Relaxed structures from a DFT study of these cases:
- an O vacancy near the interface of amorphous SiO2 on amorphous InGaZnO4
- an O vacancy with added 2 F near the interface of amorphous SiO2 on amorphous InGaZnO4

They can include metastable forms and reference structures, such as a clean host or a free molecule. Learned potentials proposed many of the starting structures, and made any amorphous part.

A periodic cell (F2Ga20In20O149Si35Zn20), relaxed in r2SCAN:
246
Lattice="11 0 0 0 11 0 0 0 26.3236" pbc="T T T"
Si 9.319 10.086 0.087
O 4.76 10.305 0.054
O 7.626 9.986 0.161
O 9.777 0.558 0.405
O 6.739 1.909 0.438
O 1.552 7.499 0.513
Zn 8.848 2.144 0.635
O 4.647 3.759 0.594
Zn 0.465 5.8 0.569
Ga 6.288 0.172 0.726
O 2.159 2.525 0.725
O 2.106 10.451 0.807
In 5.417 5.812 0.922
O 9.56 6.034 0.987
O 6.673 7.469 1.141
O 10.006 9.051 1.159
In 8.66 7.575 1.92
Ga 0.915 8.749 1.898
Zn 3.005 3.906 1.972
In 1.9 1.033 2.189
O 9.042 3.257 2.178
O 1.081 4.77 2.185
O 6.054 10.818 2.485
O 4.303 5.447 2.665
Zn 4.608 9.424 2.674
Ga 10.688 3.662 2.842
O 2.686 8.495 2.825
O 6.003 2.897 3.147
O 10.935 7.515 3.079
O 0.725 10.284 3.141
O 0.458 2.065 3.311
O 3.512 10.962 3.321
O 3.165 2.546 3.409
Zn 7.86 2.554 3.501
Zn 3.671 7.035 3.717
O 8.167 8.595 3.664
Ga 5.567 4.562 3.775
Zn 7.414 10.341 3.846
O 7.022 5.697 3.881
Zn 0.802 5.952 3.896
In 5.03 1.264 3.997
Ga 2.247 9.884 4.147
O 8.56 0.874 4.226
O 5.126 8.277 4.211
O 10.318 4.618 4.435
In 10.646 0.656 4.639
Zn 6.834 7.476 4.828
In 9.966 8.233 4.796
O 2.413 6.232 4.929
Ga 2.539 2.253 5.136
O 6.171 10.952 5.26
O 1.75 0.598 5.403
O 4.772 4.656 5.425
In 8.376 5.002 5.375
O 7.297 3.196 5.54
O 2.676 9.088 5.71
O 10.483 9.919 5.78
O 4.23 1.921 5.922
O 8.604 7.015 5.861
Zn 5.026 9.411 5.916
O 1.78 3.667 6.023
O 0.228 7.093 6.11
Zn 10.853 3.712 6.221
Ga 3.108 4.985 6.234
In 7.942 1.282 6.347
O 10.137 1.907 6.284
Ga 1.95 7.584 6.492
Ga 5.59 3.551 6.736
O 6.194 8.006 6.83
O 9.492 4.811 7.232
In 2.028 10.571 7.274
O 3.181 6.481 7.383
Ga 10.018 6.67 7.484
O 6.15 1.905 7.597
O 6.566 4.952 7.619
O 4.252 10.211 7.56
O 8.065 10.559 7.568
Ga 4.532 1.032 7.696
O 3.892 3.983 7.75
Zn 9.975 9.938 7.66
Zn 5.285 6.546 7.875
Ga 7.495 8.798 7.878
O 1.658 8.666 8.185
Zn 10.458 1.776 8.312
O 9.23 8.176 8.265
O 0.332 0.049 8.448
O 2.798 1.341 8.362
O 8.549 2.262 8.37
Ga 7.952 4.067 8.568
Ga 2.545 3.143 8.658
O 0.429 6.193 8.717
O 0.69 3.313 8.811
Ga 6.959 1.428 9.341
In 2.293 7.016 9.4
O 4.484 7.593 9.383
Ga 10.789 4.738 9.618
O 6.852 8.972 9.613
O 5.129 0.723 9.665
In 4.811 9.628 9.688
O 8.953 5.075 9.764
O 6.808 3.237 9.941
Zn 0.972 9.675 9.955
O 3.347 3.174 10.415
O 2.911 10.123 10.692
O 7.721 0.618 10.816
Zn 5.196 3.906 10.807
O 3.299 5.829 10.819
O 10.352 10.261 10.846
In 3.206 1.143 10.924
In 8.406 9.549 10.863
O 6.183 5.703 10.977
Ga 4.807 6.859 11.121
O 1.384 8.057 11.111
O 9.799 2.43 11.299
O 0.45 5.006 11.323
Ga 8.018 5.741 11.287
Zn 2.28 4.366 11.569
Ga 10.621 0.869 11.735
O 8.942 7.294 11.671
In 7.778 2.563 11.828
O 1.326 1.559 11.87
O 4.77 8.521 11.983
O 5.719 2.559 12.276
In 0.132 6.947 12.356
Zn 10.265 3.944 12.543
O 8.305 4.441 12.512
In 2.683 8.927 12.706
O 7.595 9.473 12.783
O 3.627 1.233 13.029
F 4.379 5.918 13.287
O 9.932 0.124 13.381
O 5.943 0.167 13.501
Si 5.147 1.603 13.478
O 2.439 4.211 13.499
O 2.08 6.929 13.527
Ga 5.765 9.237 13.455
Zn 8.499 7.907 13.562
Zn 7.924 0.176 13.673
O 10.403 5.579 13.748
O 10.374 8.452 13.665
O 1.366 10.204 13.724
In 1.875 2.055 13.901
O 10.837 2.707 14.025
Si 2.96 5.663 14.035
Si 10.829 9.935 14.108
O 8.15 2.055 14.237
O 6.643 7.875 14.431
O 4.075 9.237 14.437
O 5.208 2.343 14.874
Si 9.56 2.512 14.971
O 6.277 5.318 14.989
Si 9.767 5.479 15.204
O 8.593 6.605 15.381
O 9.093 4.005 15.477
Si 6.918 6.663 15.485
In 6.707 3.464 15.636
O 3.282 5.643 15.61
O 10.366 10.057 15.678
O 2.1 1.986 15.892
Si 4.05 9.643 16.023
O 9.836 1.566 16.248
O 10.98 5.646 16.233
O 5.413 10.495 16.24
O 2.756 10.487 16.468
O 7.913 10.834 16.465
Si 9.528 0.022 16.655
O 6.528 7.154 16.973
O 4.186 8.38 17.012
Si 2.431 0.973 17.07
O 4.403 3.718 17.089
Si 3.491 5.059 17.103
Si 6.497 0.126 17.224
O 6.22 1.732 17.366
F 7.215 4.12 17.444
O 2.012 4.798 17.725
Si 0.521 5.446 17.719
Si 5.191 7.413 17.835
O 3.714 1.387 18
Si 4.891 2.477 18.01
O 1.213 0.911 18.131
O 4.312 6.078 18.057
O 9.906 10.727 18.188
O 0.568 6.948 18.325
O 10.507 4.52 18.564
O 6.455 10.52 18.718
Si 10.918 0.678 19.038
O 5.721 8.054 19.241
O 10.06 2.019 19.323
O 5.282 2.971 19.491
O 2.588 8.084 19.616
Si 10.28 3.531 19.814
Si 1.149 7.353 19.758
Si 5.851 9.557 19.867
O 4.331 9.932 20.305
O 0.342 0.003 20.432
O 3.081 3.959 20.467
O 0.16 8.375 20.525
O 1.34 6.009 20.619
O 0.605 3.5 20.733
Si 4.658 3.795 20.719
O 9.046 4.045 20.745
O 5.24 5.302 20.876
Si 3.332 8.799 20.87
Si 1.742 4.543 21.132
O 6.707 9.711 21.224
Si 0.622 9.707 21.338
O 4.074 7.635 21.733
O 2.189 9.546 21.736
O 4.91 2.977 22.085
Si 5.022 6.37 22.072
Si 8.786 3.92 22.332
O 6.497 6.91 22.402
O 7.495 3.003 22.608
O 1.911 4.687 22.725
O 10.815 9.832 22.709
O 6.042 0.78 22.84
O 8.911 8.01 22.836
Si 6.73 10.315 22.75
Si 6.064 2.373 23.034
O 10.132 3.374 23.034
O 8.538 5.376 23.067
O 8.309 10.571 23.064
Si 7.857 6.86 23.23
O 4.376 5.552 23.341
Si 9.424 9.458 23.395
O 6.075 9.316 23.816
Si 2.923 5.058 23.913
O 5.721 2.791 24.562
Si 10.573 3.422 24.598
O 2.369 6.356 24.724
O 0.752 2.343 24.818
O 2.984 3.704 24.812
O 7.58 6.928 24.834
O 9.684 9.416 24.979
O 3.005 0.93 25.125
O 2.838 9.094 25.073
O 10.916 4.921 25.167
Si 2.256 2.373 25.435
O 9.148 3.164 25.366
In 8.709 5.262 25.639
In 6.197 8.457 25.643
Si 2.757 7.585 25.711
Si 3.158 10.483 25.895
Si 5.939 3.202 26.11
O 4.311 7.292 26.193
O 6.859 4.555 26.264

A periodic cell (F2Ga20In20O149Si35Zn20), relaxed in r2SCAN:
246
Lattice="11 0 0 0 11 0 0 0 26.3236" pbc="T T T"
O 4.753 10.313 0.049
Si 9.316 10.085 0.096
O 7.622 9.979 0.163
O 9.763 0.561 0.409
O 6.722 1.909 0.423
O 1.544 7.504 0.526
Zn 8.851 2.155 0.632
O 4.629 3.773 0.587
Zn 0.461 5.8 0.572
Ga 6.282 0.171 0.718
O 2.163 2.526 0.731
O 2.113 10.451 0.83
In 5.393 5.818 0.928
O 9.559 6.054 0.981
O 6.639 7.484 1.155
O 9.998 9.059 1.181
In 8.634 7.577 1.904
Ga 0.922 8.744 1.913
Zn 3.002 3.905 1.987
In 1.931 1.034 2.207
O 9.06 3.3 2.154
O 1.087 4.776 2.187
O 6.063 10.79 2.479
O 4.308 5.443 2.687
Zn 4.637 9.391 2.706
O 2.726 8.48 2.835
Ga 10.7 3.665 2.855
O 5.987 2.879 3.121
O 10.968 7.517 3.106
O 0.744 10.259 3.17
O 0.457 2.054 3.283
O 3.144 2.546 3.438
O 3.54 10.949 3.353
Zn 7.868 2.591 3.461
O 8.155 8.549 3.661
Ga 5.577 4.545 3.773
Zn 3.67 7.018 3.765
Zn 7.477 10.324 3.793
O 7.035 5.662 3.927
Zn 0.825 5.951 3.899
In 5.082 1.228 4.005
O 8.581 0.887 4.13
Ga 2.275 9.857 4.16
O 5.138 8.25 4.274
O 10.376 4.601 4.478
In 10.657 0.646 4.606
In 9.957 8.223 4.801
Zn 6.857 7.438 4.865
O 2.428 6.168 4.961
Ga 2.575 2.208 5.172
O 6.264 10.905 5.252
O 1.738 0.565 5.411
O 4.787 4.585 5.437
O 7.353 3.142 5.456
In 8.387 4.976 5.457
O 2.604 9.036 5.729
O 10.143 9.99 5.77
O 4.269 1.877 5.904
O 8.622 6.994 5.884
Zn 5.097 9.371 5.946
O 0.211 7.142 6.146
O 10.162 1.929 6.23
In 7.998 1.227 6.255
O 1.912 3.574 6.261
Zn 10.924 3.729 6.256
Ga 3.185 4.991 6.277
Ga 1.929 7.55 6.579
Ga 5.691 3.494 6.683
O 6.266 7.985 6.91
O 9.569 4.822 7.282
In 2.079 10.531 7.291
O 6.223 1.837 7.481
O 6.76 4.882 7.468
O 3.004 6.355 7.484
Ga 10.028 6.696 7.527
O 4.281 10.183 7.519
Ga 4.586 1 7.683
Zn 9.974 9.964 7.701
O 7.969 10.692 7.787
O 4.108 3.933 7.909
Ga 7.492 8.876 7.949
Zn 5.77 6.553 8.232
O 1.68 8.656 8.241
O 2.826 1.316 8.275
Zn 10.507 1.767 8.252
O 9.223 8.23 8.283
O 0.357 0.05 8.412
O 8.625 2.231 8.356
Ga 2.501 3.104 8.497
Ga 8.016 3.997 8.572
O 0.669 3.323 8.766
O 0.376 6.26 8.833
Ga 7.085 1.206 9.152
O 4.447 7.641 9.389
In 2.359 6.969 9.466
O 5.186 0.689 9.589
Ga 10.807 4.729 9.648
O 6.835 8.906 9.678
In 4.784 9.637 9.731
O 6.71 3.126 9.772
Zn 4.997 4.101 9.874
O 8.965 4.904 9.884
Zn 1.008 9.632 9.967
O 6.271 5.814 10.103
O 3.237 3.138 10.303
O 7.781 0.536 10.744
O 2.883 10.169 10.672
O 3.552 5.706 10.789
O 10.381 10.236 10.815
In 3.169 1.171 10.926
In 8.459 9.435 10.881
Ga 5.01 6.869 11.101
O 1.448 8.006 11.141
Ga 7.868 5.8 11.215
O 9.786 2.441 11.335
O 0.519 4.957 11.349
In 7.73 2.522 11.542
Zn 2.391 4.357 11.586
O 9.006 7.248 11.602
Ga 10.595 0.84 11.729
O 1.289 1.541 11.903
O 4.708 8.544 12.002
In 0.12 6.904 12.333
O 5.834 2.535 12.409
F 6.495 6.704 12.373
Zn 10.293 3.888 12.547
O 7.946 4.421 12.493
In 2.686 8.884 12.757
O 7.569 9.414 12.765
O 3.628 1.236 13.018
O 9.909 0.075 13.349
F 4.37 5.743 13.399
O 5.916 0.095 13.549
Si 5.145 1.536 13.527
O 2.376 4.162 13.527
O 2.065 6.86 13.519
Zn 8.459 7.857 13.546
Ga 5.755 9.17 13.493
Zn 7.895 0.172 13.576
O 10.243 5.527 13.684
O 10.352 8.404 13.653
O 1.342 10.159 13.734
In 1.838 2.021 13.917
O 8.172 2.062 14.081
O 10.808 2.723 14.087
Si 2.913 5.6 14.085
Si 10.799 9.893 14.099
In 6.671 3.796 14.178
O 4.062 9.205 14.491
O 6.692 8.03 14.685
O 5.275 2.409 14.858
Si 9.48 2.513 14.971
Si 9.735 5.441 15.2
O 6.271 5.39 15.299
O 8.626 6.621 15.433
O 8.972 4.01 15.458
O 3.192 5.66 15.662
Si 6.971 6.76 15.652
O 10.322 10.042 15.659
O 2.121 1.941 15.89
Si 4.071 9.66 16.065
O 9.757 1.557 16.233
O 10.994 5.555 16.184
O 5.361 10.617 16.252
O 2.743 10.446 16.535
O 7.884 10.795 16.503
Si 9.489 0.006 16.647
Si 2.458 0.96 17.094
O 4.384 3.753 17.091
Si 3.482 5.074 17.141
O 4.302 8.409 17.051
Si 6.481 0.188 17.244
O 6.635 7.142 17.184
O 6.3 1.789 17.434
Si 0.511 5.434 17.699
O 2.002 4.807 17.778
Si 5.226 7.423 17.931
O 3.76 1.401 17.977
Si 4.93 2.511 17.952
O 4.309 6.103 18.087
O 1.243 0.948 18.164
O 9.935 10.73 18.167
O 0.534 6.949 18.281
O 10.47 4.528 18.544
O 6.403 10.509 18.717
Si 10.924 0.689 19.027
O 10.055 2.028 19.309
O 5.299 3.053 19.442
O 5.686 8.057 19.36
O 2.557 8.099 19.595
Si 1.115 7.366 19.718
Si 10.282 3.536 19.805
Si 5.816 9.594 19.903
O 4.29 9.953 20.34
O 0.318 0.014 20.431
O 3.085 3.998 20.471
O 0.119 8.385 20.483
O 1.305 6.024 20.588
O 0.611 3.512 20.712
Si 4.665 3.823 20.694
O 9.046 4.051 20.735
O 5.251 5.327 20.879
Si 3.293 8.8 20.867
Si 1.735 4.57 21.116
Si 0.58 9.705 21.32
O 6.681 9.775 21.251
O 4.023 7.63 21.736
O 2.139 9.526 21.735
O 4.922 2.986 22.052
Si 4.997 6.386 22.074
Si 8.78 3.93 22.323
O 6.462 6.941 22.426
O 7.5 3 22.595
O 1.884 4.722 22.712
O 10.772 9.831 22.69
Si 6.703 10.342 22.787
O 6.02 0.805 22.903
O 8.879 8.018 22.852
Si 6.059 2.403 23.033
O 10.131 3.397 23.028
O 8.511 5.385 23.053
O 8.281 10.581 23.119
Si 7.829 6.865 23.239
O 4.353 5.555 23.338
Si 9.4 9.462 23.412
O 6.037 9.327 23.831
Si 2.899 5.066 23.906
O 5.721 2.864 24.552
Si 10.559 3.428 24.596
O 2.347 6.358 24.733
O 0.731 2.344 24.833
O 2.955 3.706 24.798
O 7.558 6.92 24.846
O 9.694 9.411 24.992
O 2.985 0.932 25.131
O 2.819 9.1 25.083
O 10.901 4.923 25.175
Si 2.24 2.377 25.44
O 9.126 3.167 25.35
In 8.697 5.261 25.647
In 6.174 8.459 25.648
Si 2.742 7.59 25.714
Si 3.15 10.487 25.902
Si 5.93 3.218 26.114
O 4.295 7.294 26.191
O 6.861 4.559 26.315

A periodic cell (F2Ga20In20O149Si35Zn20, charge +2), relaxed in r2SCAN:
246
Lattice="11 0 0 0 11 0 0 0 26.3236" pbc="T T T"
Si 9.3 10.08 0.123
O 4.676 10.251 0.124
O 7.604 9.952 0.197
O 6.695 1.877 0.429
O 9.75 0.533 0.537
O 1.514 7.447 0.524
Zn 8.824 2.133 0.602
O 4.605 3.729 0.595
Zn 0.42 5.761 0.574
Ga 6.237 0.138 0.693
O 2.097 2.481 0.76
In 5.344 5.787 0.884
O 2.016 10.377 0.851
O 9.515 6.006 0.992
O 6.56 7.473 1.155
O 9.977 9.013 1.182
In 8.56 7.553 1.836
Ga 0.875 8.719 1.866
Zn 2.977 3.858 1.96
O 9.07 3.277 2.148
In 1.819 0.983 2.21
O 1.06 4.738 2.218
O 5.986 10.802 2.471
Zn 4.562 9.379 2.629
O 4.253 5.426 2.665
O 2.681 8.441 2.826
Ga 10.69 3.625 2.879
O 5.956 2.871 3.122
O 10.97 7.478 3.098
O 0.663 10.219 3.224
O 0.456 2.042 3.417
Zn 7.821 2.559 3.371
O 3.444 10.926 3.359
O 3.123 2.525 3.452
O 8.12 8.539 3.612
Ga 5.521 4.539 3.737
Zn 3.642 6.989 3.739
Zn 7.436 10.31 3.698
In 4.991 1.224 3.942
O 6.972 5.667 3.894
Zn 0.807 5.919 3.886
O 8.541 0.882 4.073
Ga 2.219 9.782 4.136
O 5.088 8.258 4.244
O 10.369 4.525 4.54
In 10.582 0.639 4.694
In 9.94 8.233 4.73
Zn 6.83 7.461 4.801
O 2.39 6.156 4.999
Ga 2.511 2.166 5.156
O 6.221 10.917 5.209
In 8.38 4.976 5.321
O 4.715 4.534 5.399
O 1.623 0.578 5.506
O 7.302 3.156 5.475
O 2.607 9.057 5.739
O 8.635 6.975 5.833
O 9.949 9.978 5.764
O 4.22 1.825 5.91
Zn 5.04 9.388 5.902
In 7.811 1.136 6.123
O 0.219 7.211 6.135
O 1.822 3.519 6.296
Zn 10.792 3.598 6.35
Ga 3.135 4.941 6.27
O 9.876 1.847 6.438
Ga 1.967 7.531 6.545
Ga 5.681 3.483 6.618
O 6.254 8.029 6.843
O 9.423 4.822 7.258
In 2.054 10.513 7.326
O 6.581 4.974 7.428
O 3.234 6.425 7.429
O 6.212 1.894 7.546
Ga 10.02 6.681 7.45
O 4.296 10.154 7.548
Ga 4.581 0.986 7.672
Zn 9.994 9.898 7.677
O 3.934 3.875 7.842
O 7.906 10.689 7.787
Zn 5.372 6.586 7.88
Ga 7.479 8.792 7.969
O 1.699 8.618 8.244
O 2.818 1.246 8.324
Ga 2.281 2.997 8.341
O 9.22 8.188 8.271
O 0.281 0.043 8.444
Zn 10.209 1.696 8.464
Ga 7.968 4.254 8.488
O 0.46 3.254 8.659
O 0.48 6.146 8.68
O 8.332 2.438 8.941
Ga 7.114 0.859 9.102
In 2.38 6.952 9.451
O 4.542 7.545 9.451
O 5.25 0.663 9.57
Ga 10.824 4.721 9.633
Zn 4.525 4.125 9.728
O 6.873 8.913 9.704
In 4.803 9.591 9.774
O 9.008 5.007 9.855
O 6.426 4.221 9.968
Zn 1.016 9.587 9.996
O 6.498 5.704 10.138
O 2.936 3.104 10.204
O 2.906 10.129 10.633
O 7.846 0.462 10.747
O 3.603 5.607 10.755
In 3.078 1.144 10.858
O 10.427 10.182 10.88
In 8.51 9.374 10.96
O 1.516 7.951 11.14
Ga 5.005 6.806 11.191
O 9.891 2.393 11.33
In 7.85 2.555 11.271
O 0.51 4.964 11.329
Ga 8.081 5.824 11.332
Zn 2.328 4.301 11.62
O 9.121 7.299 11.667
Ga 10.634 0.781 11.811
O 1.311 1.486 11.963
O 4.735 8.516 12.01
O 6.003 2.46 12.185
F 6.563 6.721 12.289
O 8.102 4.349 12.448
In 0.2 6.897 12.402
Zn 10.334 3.841 12.588
In 2.734 8.871 12.815
O 7.637 9.395 12.839
O 3.706 1.311 12.865
Si 5.245 1.551 13.334
F 4.417 5.794 13.318
O 9.954 0.039 13.41
O 5.946 0.083 13.462
O 2.448 4.156 13.528
O 2.126 6.848 13.528
Ga 5.801 9.165 13.523
Zn 7.923 0.19 13.619
O 10.298 5.507 13.694
Zn 8.569 7.934 13.721
O 10.466 8.391 13.733
O 1.414 10.178 13.763
In 1.941 1.976 13.945
O 8.269 2.035 14.133
O 10.895 2.698 14.112
Si 2.993 5.591 14.086
In 6.858 3.728 14.163
Si 10.88 9.893 14.172
O 4.111 9.201 14.498
O 5.341 2.445 14.653
O 6.713 8.001 14.704
Si 9.579 2.487 15.019
O 6.34 5.351 15.183
Si 9.797 5.434 15.22
O 8.668 6.608 15.422
O 9.046 3.995 15.469
O 3.304 5.649 15.646
Si 6.998 6.708 15.643
O 10.403 10.032 15.722
O 2.208 1.908 15.904
Si 4.135 9.644 16.086
O 0.052 5.574 16.19
O 5.432 10.6 16.228
O 9.851 1.542 16.282
O 7.946 10.798 16.51
O 2.807 10.419 16.564
Si 9.55 10.996 16.701
O 4.381 8.378 17.041
Si 2.512 0.932 17.128
O 4.433 3.722 17.066
Si 3.535 5.047 17.14
Si 6.532 0.177 17.248
O 6.665 7.034 17.18
O 6.332 1.781 17.408
O 2.046 4.789 17.743
Si 0.558 5.429 17.712
Si 5.275 7.381 17.943
O 3.809 1.383 18.008
Si 4.974 2.5 17.964
O 4.341 6.073 18.102
O 1.276 0.929 18.169
O 9.972 10.709 18.219
O 0.58 6.937 18.3
O 10.51 4.511 18.532
O 6.434 10.498 18.716
Si 10.967 0.684 19.061
O 10.082 2.018 19.311
O 5.345 3.065 19.441
O 5.752 8.035 19.352
O 2.594 8.073 19.622
Si 1.144 7.358 19.745
Si 10.306 3.529 19.802
Si 5.855 9.572 19.905
O 4.329 9.92 20.341
O 3.11 4.013 20.431
O 0.374 0.026 20.466
O 0.153 8.393 20.496
O 1.311 6.014 20.619
O 0.636 3.493 20.704
Si 4.684 3.824 20.689
O 9.068 4.057 20.727
O 5.279 5.319 20.912
Si 3.325 8.782 20.891
Si 1.758 4.551 21.107
Si 0.619 9.704 21.344
O 6.714 9.75 21.257
O 4.045 7.614 21.771
O 2.177 9.517 21.76
O 4.903 2.976 22.048
Si 5.009 6.366 22.112
Si 8.784 3.932 22.311
O 6.466 6.936 22.479
O 7.484 3.03 22.586
O 1.915 4.649 22.706
O 10.798 9.827 22.709
Si 6.72 10.344 22.781
O 6.035 0.806 22.871
O 8.894 8.024 22.891
Si 6.054 2.401 23.014
O 10.126 3.375 23.02
O 8.534 5.383 23.072
O 8.294 10.586 23.127
Si 7.851 6.863 23.259
O 4.359 5.527 23.375
Si 9.419 9.477 23.422
Si 2.899 5.016 23.911
O 6.031 9.365 23.852
O 5.705 2.833 24.546
Si 10.536 3.385 24.587
O 2.31 6.306 24.723
O 0.696 2.293 24.846
O 2.926 3.666 24.834
O 7.573 6.912 24.874
O 9.704 9.461 25.01
O 2.762 9.06 25.091
O 2.944 0.885 25.186
O 10.874 4.869 25.198
O 9.09 3.121 25.326
Si 2.2 2.337 25.457
In 8.678 5.218 25.629
In 6.145 8.422 25.618
Si 2.699 7.538 25.695
Si 3.082 10.43 25.929
Si 5.906 3.185 26.104
O 4.258 7.26 26.164
O 6.835 4.528 26.319

A periodic cell (F2Ga20In20O149Si35Zn20, charge +2), relaxed in r2SCAN:
246
Lattice="11 0 0 0 11 0 0 0 26.3236" pbc="T T T"
Si 9.303 10.076 0.128
O 4.685 10.257 0.133
O 7.608 9.97 0.181
O 6.702 1.89 0.412
O 9.763 0.531 0.529
O 1.517 7.454 0.514
Zn 8.82 2.128 0.589
O 4.621 3.746 0.583
Zn 0.434 5.76 0.564
Ga 6.252 0.152 0.69
O 2.109 2.489 0.717
O 2.017 10.39 0.79
In 5.383 5.801 0.9
O 9.529 5.981 1.007
O 6.62 7.471 1.166
O 9.973 9.008 1.185
Zn 2.987 3.871 1.923
In 8.613 7.535 1.9
Ga 0.868 8.716 1.87
In 1.819 0.983 2.149
O 9.074 3.182 2.189
O 1.058 4.728 2.204
O 6.02 10.817 2.462
Zn 4.547 9.398 2.558
O 4.269 5.436 2.657
O 2.64 8.459 2.808
Ga 10.695 3.606 2.873
O 10.922 7.477 3.103
O 0.679 10.261 3.136
O 6.014 2.886 3.161
O 3.452 10.934 3.272
O 0.532 2.064 3.447
Zn 7.852 2.463 3.445
O 3.176 2.553 3.4
Ga 5.527 4.552 3.738
Zn 3.627 7.018 3.705
O 8.141 8.545 3.679
Zn 7.373 10.293 3.786
In 4.981 1.235 3.891
O 6.997 5.66 3.89
Zn 0.787 5.913 3.87
Ga 2.213 9.835 4.122
O 8.555 0.802 4.204
O 5.085 8.283 4.16
O 10.322 4.534 4.501
In 10.623 0.571 4.645
Zn 6.782 7.446 4.787
In 9.925 8.162 4.805
O 2.391 6.161 4.95
Ga 2.461 2.21 5.067
O 6.145 10.971 5.207
In 8.364 4.94 5.337
O 1.744 0.536 5.387
O 4.759 4.633 5.423
O 7.269 3.13 5.588
O 2.62 9 5.687
Zn 5.001 9.454 5.826
O 10.574 9.812 5.802
O 4.209 1.91 5.862
O 8.557 6.941 5.893
O 0.155 6.966 6.125
O 1.795 3.549 6.213
Ga 3.112 4.936 6.235
In 7.884 1.163 6.304
O 10.075 1.81 6.31
Zn 10.802 3.615 6.28
Ga 1.857 7.515 6.476
Ga 5.523 3.333 6.554
O 6.147 8.06 6.761
In 1.916 10.454 7.224
O 9.397 4.73 7.301
O 3.064 6.403 7.429
O 6.63 4.702 7.542
Ga 9.935 6.594 7.497
O 4.212 10.139 7.543
O 8.094 10.439 7.468
Ga 4.413 0.965 7.611
O 6.083 1.753 7.558
Zn 9.959 9.779 7.653
O 3.911 3.835 7.782
Zn 4.936 6.986 7.79
Ga 7.44 8.751 7.888
O 2.665 1.232 8.194
O 1.557 8.575 8.161
Zn 10.342 1.596 8.318
O 9.144 8.07 8.326
O 8.47 2.136 8.446
Ga 2.323 3.007 8.404
O 0.266 10.921 8.492
Ga 8.038 3.937 8.59
O 5.966 5.535 8.571
O 0.501 3.204 8.748
O 0.344 6.105 8.766
Ga 6.77 1.442 9.315
In 2.17 6.973 9.431
O 4.252 7.741 9.496
Zn 4.808 4.163 9.634
O 6.756 9.031 9.604
O 4.952 0.794 9.676
Ga 10.788 4.636 9.688
In 4.715 9.726 9.721
O 6.613 3.283 9.891
O 8.935 4.866 9.952
Zn 0.91 9.68 10.021
O 3.094 3.112 10.197
O 3.534 5.617 10.652
O 7.578 0.64 10.761
O 2.807 10.172 10.769
In 8.31 9.631 10.866
O 10.28 10.295 10.921
In 3.1 1.195 10.956
F 6.396 6.295 11.144
O 1.396 8.022 11.138
Ga 4.672 6.95 11.171
O 0.528 4.95 11.356
Ga 8.189 5.716 11.447
O 9.733 2.452 11.457
Zn 2.383 4.285 11.566
In 7.689 2.577 11.67
O 9.069 7.253 11.747
Ga 10.569 0.86 11.872
O 1.25 1.62 11.987
O 4.71 8.546 12.069
In 0.183 6.911 12.433
O 5.823 2.527 12.545
Zn 10.484 3.816 12.639
O 7.864 4.44 12.681
In 2.669 9.009 12.789
O 7.591 9.452 12.812
O 3.612 1.163 13.033
F 4.456 5.841 13.262
O 9.889 0.084 13.483
O 2.476 4.184 13.494
O 2.157 6.889 13.471
Ga 5.753 9.174 13.55
O 5.925 0.07 13.613
Si 5.109 1.482 13.589
Zn 8.546 7.938 13.601
O 10.287 5.486 13.706
Zn 7.892 0.158 13.817
O 10.441 8.421 13.76
O 1.346 10.266 13.793
In 1.882 1.979 14.015
Si 3.012 5.628 14.039
O 8.178 2.073 14.224
O 10.845 2.687 14.184
Si 10.825 9.925 14.213
In 6.636 3.664 14.396
O 6.647 7.763 14.409
O 4.064 9.214 14.528
O 5.167 2.304 14.952
Si 9.518 2.523 15.087
Si 9.768 5.455 15.234
O 6.279 5.298 15.443
O 8.625 6.617 15.407
O 9.035 4.026 15.553
O 3.339 5.669 15.597
Si 6.967 6.709 15.611
O 10.377 10.046 15.773
O 2.11 2.022 15.982
Si 4.057 9.681 16.11
O 0.03 5.652 16.188
O 9.793 1.559 16.334
O 5.407 10.557 16.288
O 2.748 10.52 16.51
O 7.91 10.803 16.488
Si 9.514 0.009 16.742
O 6.609 7.332 17.046
O 4.399 3.736 17.089
Si 3.554 5.093 17.11
O 4.209 8.434 17.109
Si 2.459 0.999 17.158
Si 6.509 0.18 17.276
O 6.31 1.782 17.431
O 2.059 4.895 17.716
Si 0.556 5.493 17.704
Si 5.237 7.477 17.91
O 3.775 1.405 18.03
Si 4.949 2.514 17.978
O 4.419 6.097 18.041
O 1.237 0.927 18.209
O 0.554 6.993 18.313
O 9.911 10.735 18.267
O 10.534 4.538 18.518
O 6.463 10.523 18.75
Si 10.922 0.71 19.099
O 10.056 2.058 19.323
O 5.745 8.066 19.334
O 5.342 3.081 19.445
O 2.591 8.094 19.635
Si 10.312 3.57 19.798
Si 1.134 7.391 19.758
Si 5.863 9.589 19.925
O 4.335 9.944 20.346
O 3.112 4.048 20.421
O 0.329 0.061 20.507
O 0.153 8.428 20.515
O 1.296 6.036 20.613
O 0.644 3.514 20.697
Si 4.684 3.85 20.69
O 9.081 4.115 20.719
O 5.284 5.344 20.903
Si 3.327 8.81 20.898
Si 1.761 4.579 21.104
O 6.72 9.748 21.277
Si 0.618 9.736 21.368
O 4.051 7.64 21.772
O 2.183 9.56 21.757
O 4.902 2.994 22.044
Si 5.019 6.39 22.106
Si 8.788 3.956 22.301
O 6.477 6.96 22.468
O 7.488 3.047 22.55
O 1.925 4.684 22.7
O 10.816 9.837 22.744
Si 6.73 10.357 22.797
O 6.048 0.822 22.862
O 8.903 8.037 22.881
Si 6.063 2.418 23.001
O 10.125 3.388 23.007
O 8.536 5.397 23.072
O 8.306 10.598 23.134
Si 7.857 6.879 23.255
O 4.377 5.544 23.365
Si 9.427 9.483 23.434
Si 2.922 5.024 23.905
O 6.042 9.384 23.872
O 5.728 2.857 24.531
Si 10.547 3.395 24.573
O 2.346 6.298 24.745
O 0.714 2.303 24.806
O 2.957 3.658 24.797
O 7.582 6.924 24.867
O 9.703 9.445 25.02
O 2.97 0.887 25.142
O 2.799 9.051 25.068
O 10.888 4.882 25.179
O 9.11 3.13 25.326
Si 2.219 2.335 25.417
In 8.694 5.234 25.626
In 6.179 8.431 25.638
Si 2.723 7.543 25.706
Si 3.099 10.434 25.896
Si 5.92 3.202 26.092
O 4.281 7.278 26.198
O 6.854 4.539 26.311
